Relaxed structures: R32 Ni3S2(01-12) on F-43m AlAs(110)

1 cell of Ni3S2(01-12) on 1 of AlAs(110), with [01-1-1] along [1-10]; the film is strained by +0.1% and −0.4% in the plane and +0.2% along its normal. The learned potential PET-MAD placed the film on the substrate, for up to three pairs of terminations. DFT then relaxed up to 6 Å on each side of the interface, with the rest of the substrate held and the rest of the film rigid, and the same atoms of each slab alone.

The interface (9 Al, 9 As, 15 Ni and 10 S atoms), relaxed in r2SCAN+rVV10:
43
Lattice="4.0073 0 0 0 5.6672 0 0 0 44.8" pbc="T T F"
As 2 4.08 6.559
Al 4.004 5.238 7.238
Al 2.004 2.849 8.681
As 4.007 1.425 8.794
As 2.005 4.222 10.758
Al 0.002 5.653 10.797
As 0 1.417 12.78
Al 2.004 2.834 12.78
Al 0 0 14.784
As 2.004 4.25 14.784
As 0 1.417 16.787
Al 2.004 2.834 16.787
As 2.006 4.232 18.81
Al 0.002 5.65 18.765
As 0.002 1.401 20.753
Al 2.004 2.839 20.853
Al 0.009 5.551 22.679
As 2.014 4.197 22.952
S 3.988 1.701 24.149
Ni 1.985 2.471 24.596
Ni 0.95 0.405 25.531
Ni 3.968 2.647 26.152
S 1.995 1.895 26.828
S 0.001 4.714 26.863
Ni 2.053 5.455 27.564
Ni 1.032 3.273 28.272
Ni 0.026 5.432 29.005
S 0.071 1.876 29.722
S 2.04 4.709 29.699
Ni 2.091 2.596 30.406
Ni 1.076 0.44 31.139
Ni 0.063 2.595 31.872
S 2.083 1.877 32.555
S 0.11 4.71 32.585
Ni 2.134 5.431 33.272
Ni 1.105 3.274 34.011
Ni 0.117 5.456 34.726
S 2.156 4.703 35.394
S 0.124 1.895 35.452
Ni 2.125 2.681 36.169
Ni 1.326 0.425 36.721
Ni 0.042 2.266 37.591
S 2.05 1.796 38.252

The slab of F-43m AlAs(110) alone (9 Al and 9 As atoms), relaxed in r2SCAN+rVV10:
18
Lattice="4.0073 0 0 0 5.6672 0 0 0 30.24" pbc="T T F"
As 2 4.08 6.899
Al 4.004 5.238 7.578
Al 2.004 2.849 9.021
As 4.007 1.425 9.134
As 2.005 4.222 11.098
Al 0.002 5.653 11.137
As 0 1.417 13.12
Al 2.004 2.834 13.12
Al 0 0 15.124
As 2.004 4.25 15.124
As 0 1.417 17.127
Al 2.004 2.834 17.127
As 2.004 4.225 19.148
Al 0 5.653 19.109
As 4.003 1.424 21.111
Al 2 2.846 21.221
Al 4.004 5.234 22.657
As 2 4.078 23.341

The strained slab of R32 Ni3S2(01-12) alone (15 Ni and 10 S atoms), relaxed in r2SCAN+rVV10:
25
Lattice="4.0073 0 0 0 5.6672 0 0 0 28" pbc="T T F"
S 0.101 1.735 6.915
Ni 2.106 2.278 7.556
Ni 0.889 0.387 8.414
Ni 0.039 2.618 8.986
S 2.05 1.889 9.708
S 0.008 4.679 9.729
Ni 2.058 5.436 10.428
Ni 1.055 3.258 11.132
Ni 0.035 5.416 11.866
S 0.087 1.857 12.581
S 2.054 4.688 12.566
Ni 2.107 2.577 13.265
Ni 1.092 0.421 13.997
Ni 0.079 2.577 14.73
S 2.099 1.859 15.414
S 0.126 4.691 15.443
Ni 2.15 5.412 16.13
Ni 1.121 3.256 16.869
Ni 0.133 5.437 17.585
S 0.14 1.876 18.311
S 2.172 4.684 18.252
Ni 2.14 2.663 19.027
Ni 1.341 0.406 19.58
Ni 0.058 2.247 20.449
S 2.065 1.777 21.111

The interface (9 Al, 9 As, 15 Ni and 10 S atoms), relaxed in r2SCAN+rVV10:
43
Lattice="4.0073 0 0 0 5.6672 0 0 0 44.8" pbc="T T F"
As 2 4.08 6.966
Al 4.004 5.238 7.645
Al 2.004 2.849 9.088
As 4.007 1.425 9.201
As 2.005 4.222 11.165
Al 0.002 5.653 11.204
As 0 1.417 13.187
Al 2.004 2.834 13.187
Al 0 0 15.191
As 2.004 4.25 15.191
As 0 1.417 17.195
Al 2.004 2.834 17.195
As 1.995 4.25 19.193
Al 3.998 5.663 19.199
As 3.982 1.384 21.218
Al 1.979 2.801 21.164
Al 0.022 5.632 23.236
As 1.916 3.975 23.319
Ni 2.129 0.21 24.639
Ni 1.266 2.545 25.169
S 3.248 1.727 25.751
S 1.213 4.526 26.178
Ni 3.254 5.306 26.777
Ni 2.294 3.053 27.426
Ni 1.233 5.249 28.246
S 1.318 1.691 28.892
S 3.254 4.503 28.89
Ni 3.331 2.403 29.588
Ni 2.318 0.253 30.325
Ni 1.305 2.409 31.058
S 3.325 1.691 31.741
S 1.352 4.523 31.771
Ni 3.372 5.243 32.455
Ni 2.375 3.081 33.196
Ni 1.349 5.255 33.904
S 1.427 1.698 34.645
S 3.367 4.531 34.581
Ni 3.464 2.425 35.354
Ni 2.378 0.266 36.025
Ni 1.491 2.451 36.877
S 3.485 1.626 37.413
S 1.748 4.491 37.657
Ni 3.791 5.206 37.846

The strained slab of R32 Ni3S2(01-12) alone (15 Ni and 10 S atoms), relaxed in r2SCAN+rVV10:
25
Lattice="4.0073 0 0 0 5.6672 0 0 0 25.92" pbc="T T F"
S 3.323 1.022 6.632
Ni 1.354 0.279 7.008
S 1.185 3.849 7.47
Ni 3.35 4.955 8.021
Ni 0.27 1.949 8.317
Ni 2.26 3.078 9.09
Ni 1.285 5.301 9.571
S 3.314 4.54 10.333
S 1.279 1.669 10.374
Ni 3.342 2.423 11.092
Ni 2.325 0.225 11.781
Ni 1.311 2.381 12.514
S 3.331 1.663 13.198
S 1.358 4.495 13.227
Ni 3.378 5.215 13.911
Ni 2.381 3.053 14.653
Ni 1.355 5.226 15.361
S 3.373 4.503 16.037
S 1.433 1.67 16.101
Ni 3.47 2.396 16.811
Ni 2.384 0.237 17.482
Ni 1.497 2.422 18.334
S 3.491 1.598 18.87
S 1.754 4.463 19.113
Ni 3.797 5.177 19.302

The interface (9 Al, 9 As, 15 Ni and 10 S atoms), relaxed in r2SCAN+rVV10:
43
Lattice="4.0073 0 0 0 5.6672 0 0 0 44.8" pbc="T T F"
As 2 4.08 6.944
Al 4.004 5.238 7.623
Al 2.004 2.849 9.066
As 4.007 1.425 9.179
As 2.005 4.222 11.143
Al 0.002 5.653 11.182
As 0 1.417 13.165
Al 2.004 2.834 13.165
Al 0 0 15.169
As 2.004 4.25 15.169
As 0 1.417 17.172
Al 2.004 2.834 17.172
As 2.005 4.279 19.129
Al 0.002 0.02 19.208
Al 2.014 2.815 21.073
As 0.01 1.437 21.241
As 1.986 4.361 22.912
Al 3.962 0.004 23.275
Ni 2.299 3.123 24.823
S 2.428 0.979 25.326
S 0.314 3.64 25.395
Ni 0.399 0.124 25.813
Ni 3.425 2.252 26.816
Ni 2.401 0.079 27.418
S 0.425 0.8 28.159
S 2.429 3.659 28.231
Ni 0.448 2.916 28.901
Ni 3.446 5.092 29.592
Ni 2.431 2.925 30.347
S 0.443 3.643 31.031
S 2.477 0.811 31.06
Ni 0.49 0.091 31.744
Ni 3.482 2.248 32.477
Ni 2.47 0.084 33.198
S 0.48 0.802 33.882
S 2.549 3.643 33.925
Ni 0.574 2.914 34.61
Ni 3.499 5.089 35.326
Ni 2.592 2.889 36.088
S 0.646 3.716 36.667
S 2.77 0.807 37.038
Ni 0.815 0.05 37.242
Ni 0.098 2.173 37.892

The strained slab of R32 Ni3S2(01-12) alone (15 Ni and 10 S atoms), relaxed in r2SCAN+rVV10:
25
Lattice="4.0073 0 0 0 5.6672 0 0 0 26.88" pbc="T T F"
S 3.756 3.842 7.087
S 2.284 1.016 7.378
Ni 1.691 3.1 7.436
Ni 0.331 0.107 7.926
Ni 3.513 2.318 8.77
Ni 2.393 0.103 9.422
S 0.422 0.811 10.16
S 2.476 3.649 10.236
Ni 0.496 2.92 10.915
Ni 3.457 5.104 11.606
Ni 2.459 2.936 12.358
S 0.472 3.654 13.042
S 2.506 0.821 13.071
Ni 0.519 0.102 13.755
Ni 3.511 2.258 14.488
Ni 2.499 0.094 15.209
S 0.509 0.813 15.893
S 2.578 3.653 15.936
Ni 0.603 2.925 16.621
Ni 3.528 5.099 17.337
Ni 2.621 2.9 18.1
S 0.675 3.727 18.678
S 2.799 0.817 19.049
Ni 0.844 0.06 19.253
Ni 0.127 2.183 19.904
